Crystal record: Y2NiPdSi (Imm2)

This crystal was built from Y2Ni2Si (Immm; itself a constructed crystal) by replacing 50% of the Ni by Pd in an ordered pattern.

Method
Structure relaxed by r2SCAN in the program VASP. Relaxed separately: PBEsol (VASP) and the machine-learned potential PET-OMat-S.

Computing times, on virtual CPUs of a shared Intel Xeon server
Method | k-points | One run
r2SCAN (VASP) | 11×11×11 | not given
r2SCAN (GPAW) | 11×11×11 | 6.3 min on 8 CPUs
PBEsol (VASP) | 11×11×11 | not given
v2-sregTM (VASP) | 11×11×11 | not given
r2SCAN+rVV10 (VASP) | 11×11×11 | not given
PET-OMat-S | n/a | under 1 s on 1 CPU
One run is the wall time to compute the 5-atom cell from scratch, at fixed geometry with those k-points, plus any analysis of its bands, orbitals and charges, which differs between methods.

The properties listed below are for a state with no moment on Ni. The density of states is a broadened average over interpolated bands, and can be 20% or more from the value at the Fermi level itself.

Structure
The crystal is orthorhombic (Imm2). Its primitive cell in fractional coordinates:
a, b, c = 5.45, 5.45, 5.45 Å; α, β, γ = 135.51°, 76.97°, 120.8°
Si 0.0235 0.5235 0.5
Ni 0.2445 0.2445 0
Pd 0.7382 0.7382 0
Y 0.2996 0.9969 0.3028
Y 0.6941 0.9969 0.6972

Properties
Formation energy (eV/atom): r2SCAN gives −0.798, PBEsol gives −0.806, PET-OMat-S gives −0.773
Volume per atom (Å³): r2SCAN gives 18.96, PBEsol gives 18.46, PET-OMat-S gives 19.17
Bulk modulus (GPa): PET-OMat-S gives 101
Density of states at E_F (states/eV per atom): r2SCAN gives 0.69, PBEsol gives 0.73

It has no band gap in r2SCAN.

Stability
At 0 K, PET-OMat-S finds a vibration that is very soft or unstable.